Relaxed structures: F-43m GaAs(100) on P21/c ZnAs2(100)

4 cells of GaAs(100) on 1 of ZnAs2(100), with [01-1] along [010]; the film is strained by −0.1% and −4.2% in the plane and +2.1% along its normal. The learned potential PET-MAD placed the film on the substrate, for up to three pairs of terminations. DFT then relaxed up to 6 Å on each side of the interface, with the rest of the substrate held and the rest of the film rigid, and the same atoms of each slab alone.

The interface (80 As, 32 Ga and 24 Zn atoms), relaxed in r2SCAN+rVV10:
136
Lattice="7.6511 0 0 0 7.9776 0 0 0 61.44" pbc="T T F"
As 4.222 0.972 6.641
As 7.254 4.96 6.642
Zn 6.577 0.993 7.188
Zn 4.898 4.982 7.191
As 3.851 2.945 8.065
As 7.585 3.022 8.12
As 7.62 6.935 8.066
As 3.891 7.013 8.124
Zn 1.919 2.98 9.531
Zn 1.904 6.97 9.528
As 5.689 3 9.682
As 5.787 6.988 9.686
As 1.873 0.986 10.866
As 1.952 4.976 10.866
Zn 5.753 1.008 11.033
Zn 5.724 4.994 11.034
As 3.74 1.01 12.425
As 0.085 4.999 12.425
As 0.058 0.979 12.466
As 3.768 4.968 12.466
As 0.574 2.997 13.756
Zn 3.054 2.981 13.787
Zn 0.772 6.97 13.787
As 3.251 6.986 13.756
As 4.4 2.976 15.821
Zn 6.88 2.992 15.79
Zn 4.597 6.981 15.79
As 7.077 6.965 15.821
As 7.593 1.005 17.111
As 3.883 4.994 17.111
As 3.911 0.975 17.152
As 7.566 4.963 17.152
Zn 1.908 0.994 18.574
Zn 1.917 4.983 18.574
As 5.774 0.993 18.702
As 5.702 4.982 18.702
As 1.877 2.989 19.919
As 1.949 6.978 19.919
Zn 5.743 2.989 20.047
Zn 5.734 6.977 20.047
As 0.058 2.977 21.51
As 3.74 3.008 21.469
As 0.085 6.996 21.469
As 3.768 6.966 21.51
Zn 0.772 0.99 22.83
As 3.251 1.006 22.799
As 0.574 4.995 22.799
Zn 3.054 4.979 22.83
Zn 4.597 1.001 24.834
Zn 6.88 4.99 24.834
As 7.077 0.985 24.865
As 4.4 4.974 24.865
As 3.911 2.972 26.195
As 7.593 3.003 26.154
As 3.883 6.992 26.154
As 7.566 6.961 26.195
Zn 1.925 2.971 27.635
Zn 1.9 6.96 27.636
As 5.762 3.01 27.734
As 5.715 6.999 27.734
As 1.963 0.976 28.994
As 1.863 4.964 28.994
Zn 5.653 1.021 29.062
Zn 5.827 5.009 29.062
As 0.012 1.135 30.44
As 3.816 5.123 30.437
As 3.773 0.943 30.631
As 0.054 4.929 30.633
As 3.271 3.117 31.645
As 0.557 7.104 31.643
Zn 0.833 2.847 32.049
Zn 2.994 6.84 32.039
Ga 3.971 2.229 33.808
Ga 7.525 6.217 33.812
As 1.676 1.978 34.397
As 6.202 2.001 34.363
As 2.172 5.969 34.393
As 5.294 5.987 34.366
Ga 5.741 0.025 35.816
Ga 5.761 4.015 35.818
Ga 1.958 3.961 35.873
Ga 1.893 7.948 35.875
As 3.836 0.043 37.317
As 0.016 4.031 37.316
As 3.87 3.97 37.344
As 7.631 7.959 37.343
Ga 0.013 2.01 38.718
Ga 3.838 5.999 38.718
Ga 3.836 2.001 38.755
Ga 0.015 5.99 38.755
As 1.926 2.006 40.215
As 5.751 2.006 40.215
As 1.926 5.995 40.215
As 5.751 5.995 40.215
Ga 1.926 0.012 41.626
Ga 5.751 0.012 41.626
Ga 1.926 4.001 41.626
Ga 5.751 4.001 41.626
As 0.013 0.012 43.098
As 3.838 0.012 43.098
As 0.013 4.001 43.098
As 3.838 4.001 43.098
Ga 0.013 2.006 44.51
Ga 3.839 2.006 44.51
Ga 0.013 5.995 44.51
Ga 3.839 5.995 44.51
As 1.926 2.006 45.982
As 5.751 2.006 45.982
As 1.926 5.995 45.982
As 5.751 5.995 45.982
Ga 1.926 0.012 47.393
Ga 5.751 0.012 47.393
Ga 1.926 4.001 47.393
Ga 5.751 4.001 47.393
As 0.013 0.012 48.866
As 3.838 0.012 48.866
As 0.013 4.001 48.866
As 3.838 4.001 48.866
Ga 0.013 2.006 50.277
Ga 3.839 2.006 50.277
Ga 0.013 5.995 50.277
Ga 3.839 5.995 50.277
As 1.922 2.007 51.744
As 5.756 2.004 51.744
As 1.931 5.992 51.744
As 5.747 5.995 51.744
Ga 1.924 0.009 53.187
Ga 5.746 0.012 53.19
Ga 1.92 4 53.19
Ga 5.75 3.998 53.187
As 3.835 3.702 54.745
As 0.01 7.69 54.745
As 3.832 0.302 54.751
Ga 0.01 2.002 54.826
As 0.007 4.291 54.751
Ga 3.836 5.991 54.826

The strained slab of F-43m GaAs(100) alone (32 As and 32 Ga atoms), relaxed in r2SCAN+rVV10:
64
Lattice="7.6511 0 0 0 7.9776 0 0 0 34.56" pbc="T T F"
Ga 3.843 2.023 6.907
Ga 0.017 6.012 6.907
As 1.548 2.023 7.081
As 6.137 2.023 7.081
As 2.312 6.012 7.082
As 5.373 6.012 7.082
Ga 1.93 0.029 8.598
Ga 5.755 0.029 8.598
Ga 1.93 4.017 8.598
Ga 5.755 4.017 8.598
As 0.017 0.014 10.094
As 3.843 0.043 10.094
As 0.017 4.031 10.094
As 3.843 4.003 10.094
Ga 0.017 2.023 11.493
Ga 3.843 2.023 11.511
Ga 0.017 6.011 11.511
Ga 3.843 6.011 11.493
As 1.93 2.022 12.98
As 5.756 2.022 12.98
As 1.93 6.011 12.98
As 5.756 6.011 12.98
Ga 1.93 0.028 14.391
Ga 5.756 0.028 14.391
Ga 1.93 4.017 14.391
Ga 5.756 4.017 14.391
As 0.017 0.028 15.864
As 3.843 0.028 15.864
As 0.017 4.017 15.864
As 3.843 4.017 15.864
Ga 0.017 2.023 17.275
Ga 3.843 2.023 17.275
Ga 0.017 6.011 17.275
Ga 3.843 6.011 17.275
As 1.93 2.022 18.748
As 5.756 2.022 18.748
As 1.93 6.011 18.748
As 5.756 6.011 18.748
Ga 1.93 0.028 20.159
Ga 5.756 0.028 20.159
Ga 1.93 4.017 20.159
Ga 5.756 4.017 20.159
As 0.017 0.028 21.631
As 3.843 0.028 21.631
As 0.017 4.017 21.631
As 3.843 4.017 21.631
Ga 0.017 2.023 23.042
Ga 3.843 2.023 23.042
Ga 0.017 6.011 23.042
Ga 3.843 6.011 23.042
As 1.926 2.023 24.51
As 5.76 2.02 24.509
As 1.935 6.009 24.509
As 5.752 6.011 24.51
Ga 1.929 0.025 25.952
Ga 5.75 0.028 25.955
Ga 1.924 4.016 25.955
Ga 5.754 4.014 25.952
As 3.837 0.319 27.516
As 3.84 3.718 27.51
As 0.011 4.307 27.516
As 0.014 7.706 27.51
Ga 0.014 2.018 27.592
Ga 3.84 6.007 27.592

The interface (80 As, 32 Ga and 24 Zn atoms), relaxed in r2SCAN+rVV10:
136
Lattice="7.6511 0 0 0 7.9776 0 0 0 64" pbc="T T F"
As 4.222 0.972 7.145
As 7.254 4.96 7.146
Zn 6.577 0.993 7.692
Zn 4.898 4.982 7.695
As 3.851 2.945 8.569
As 7.585 3.022 8.624
As 7.62 6.935 8.569
As 3.891 7.013 8.627
Zn 1.919 2.98 10.035
Zn 1.904 6.97 10.032
As 5.689 3 10.185
As 5.787 6.988 10.19
As 1.873 0.986 11.369
As 1.952 4.976 11.37
Zn 5.753 1.008 11.537
Zn 5.724 4.994 11.537
As 3.74 1.01 12.929
As 0.085 4.999 12.929
As 0.058 0.979 12.97
As 3.768 4.968 12.97
As 0.574 2.997 14.259
Zn 3.054 2.981 14.29
Zn 0.772 6.97 14.29
As 3.251 6.986 14.259
As 4.4 2.976 16.325
Zn 6.88 2.992 16.294
Zn 4.597 6.981 16.294
As 7.077 6.965 16.325
As 7.593 1.005 17.614
As 3.883 4.994 17.614
As 3.911 0.975 17.655
As 7.566 4.963 17.655
Zn 1.908 0.994 19.077
Zn 1.917 4.983 19.077
As 5.774 0.993 19.206
As 5.702 4.982 19.206
As 1.877 2.989 20.422
As 1.949 6.978 20.422
Zn 5.743 2.989 20.551
Zn 5.734 6.977 20.551
As 0.058 2.977 22.013
As 3.74 3.008 21.973
As 0.085 6.996 21.973
As 3.768 6.966 22.013
Zn 0.772 0.99 23.334
As 3.251 1.006 23.303
As 0.574 4.995 23.303
Zn 3.054 4.979 23.334
Zn 4.597 1.001 25.338
Zn 6.88 4.99 25.338
As 7.077 0.985 25.369
As 4.4 4.974 25.369
As 3.911 2.972 26.699
As 7.593 3.003 26.658
As 3.883 6.992 26.658
As 7.566 6.961 26.699
Zn 1.914 2.985 28.134
As 5.764 3.005 28.24
Zn 1.907 7.011 28.177
As 5.713 6.968 28.209
Zn 5.719 0.974 29.495
As 1.911 4.971 29.506
As 1.852 1.035 29.574
Zn 5.705 5.015 29.572
As 3.814 0.886 30.968
As 0.019 4.915 30.991
As 7.574 1.035 31.071
As 3.768 5.05 31.056
As 4.238 2.929 32.262
As 0.499 6.933 32.301
Zn 0.09 3.031 32.655
Zn 3.62 7.016 32.684
As 6.076 6.654 33.529
As 2.312 2.628 33.673
Ga 6.621 4.314 34.536
Ga 2.789 0.322 34.654
Ga 6.509 0.23 35.269
Ga 2.709 4.272 35.334
As 0.946 0.586 36.337
As 4.829 4.588 36.327
As 4.504 0.68 36.435
As 0.65 4.693 36.405
Ga 0.814 2.628 37.748
Ga 4.656 2.653 37.847
Ga 4.658 6.598 37.77
Ga 0.824 6.631 37.857
As 2.711 2.625 39.275
As 6.586 2.604 39.288
As 2.762 6.59 39.287
As 6.544 6.613 39.295
Ga 2.738 0.619 40.696
Ga 6.563 0.619 40.696
Ga 2.738 4.608 40.696
Ga 6.563 4.608 40.696
As 0.825 0.619 42.168
As 4.65 0.619 42.168
As 0.825 4.608 42.168
As 4.65 4.608 42.168
Ga 0.825 2.614 43.58
Ga 4.651 2.614 43.58
Ga 0.825 6.602 43.58
Ga 4.651 6.602 43.58
As 2.738 2.614 45.052
As 6.563 2.614 45.052
As 2.738 6.602 45.052
As 6.563 6.602 45.052
Ga 2.738 0.619 46.463
Ga 6.563 0.619 46.463
Ga 2.738 4.608 46.463
Ga 6.563 4.608 46.463
As 0.825 0.619 47.936
As 4.65 0.619 47.936
As 0.825 4.608 47.936
As 4.65 4.608 47.936
Ga 0.825 2.614 49.347
Ga 4.651 2.614 49.347
Ga 0.825 6.602 49.347
Ga 4.651 6.602 49.347
As 2.738 2.614 50.819
As 6.563 2.614 50.819
As 2.738 6.602 50.819
As 6.563 6.602 50.819
Ga 2.737 0.639 52.231
Ga 6.562 0.601 52.232
Ga 2.737 4.589 52.232
Ga 6.562 4.627 52.231
As 0.824 0.616 53.724
As 4.649 0.619 53.724
As 0.823 4.608 53.724
As 4.65 4.604 53.724
Ga 0.374 2.611 55.064
Ga 5.095 2.611 55.073
Ga 1.269 6.6 55.073
Ga 4.199 6.6 55.064
As 6.564 2.593 56.886
As 2.739 6.582 56.886

The strained slab of F-43m GaAs(100) alone (32 As and 32 Ga atoms), relaxed in r2SCAN+rVV10:
64
Lattice="7.6511 0 0 0 7.9776 0 0 0 38.4" pbc="T T F"
As 2.663 2.59 7.336
As 6.487 6.578 7.34
Ga 6.565 0.074 9.135
Ga 2.739 1.113 9.13
Ga 2.74 4.063 9.133
Ga 6.564 5.101 9.133
As 0.83 0.584 10.539
As 4.651 0.602 10.538
As 0.828 4.591 10.538
As 4.652 4.573 10.54
Ga 0.8 2.588 11.959
Ga 4.67 2.587 11.977
Ga 0.845 6.576 11.977
Ga 4.627 6.577 11.96
As 2.732 2.585 13.433
As 6.557 6.574 13.434
As 6.566 2.585 13.456
As 2.74 6.574 13.456
Ga 2.737 0.591 14.851
Ga 6.562 0.591 14.851
Ga 2.737 4.579 14.851
Ga 6.562 4.579 14.851
As 0.824 0.591 16.324
As 4.649 0.591 16.324
As 0.824 4.579 16.324
As 4.649 4.579 16.324
Ga 0.824 2.585 17.735
Ga 4.649 2.585 17.735
Ga 0.824 6.574 17.735
Ga 4.649 6.574 17.735
As 2.737 2.585 19.207
As 6.562 2.585 19.207
As 2.737 6.574 19.207
As 6.562 6.574 19.207
Ga 2.737 0.591 20.619
Ga 6.562 0.591 20.619
Ga 2.737 4.579 20.619
Ga 6.562 4.579 20.619
As 0.824 0.591 22.091
As 4.649 0.591 22.091
As 0.824 4.579 22.091
As 4.649 4.579 22.091
Ga 0.824 2.585 23.502
Ga 4.649 2.585 23.502
Ga 0.824 6.574 23.502
Ga 4.649 6.574 23.502
As 2.737 2.585 24.975
As 6.562 2.585 24.975
As 2.737 6.574 24.975
As 6.562 6.574 24.975
Ga 2.736 0.61 26.386
Ga 6.561 0.572 26.387
Ga 2.736 4.561 26.387
Ga 6.561 4.599 26.386
As 0.823 0.587 27.88
As 4.648 0.591 27.879
As 0.822 4.579 27.879
As 4.649 4.576 27.88
Ga 0.373 2.583 29.219
Ga 5.094 2.582 29.228
Ga 1.268 6.571 29.228
Ga 4.198 6.572 29.219
As 6.563 2.565 31.041
As 2.738 6.553 31.041
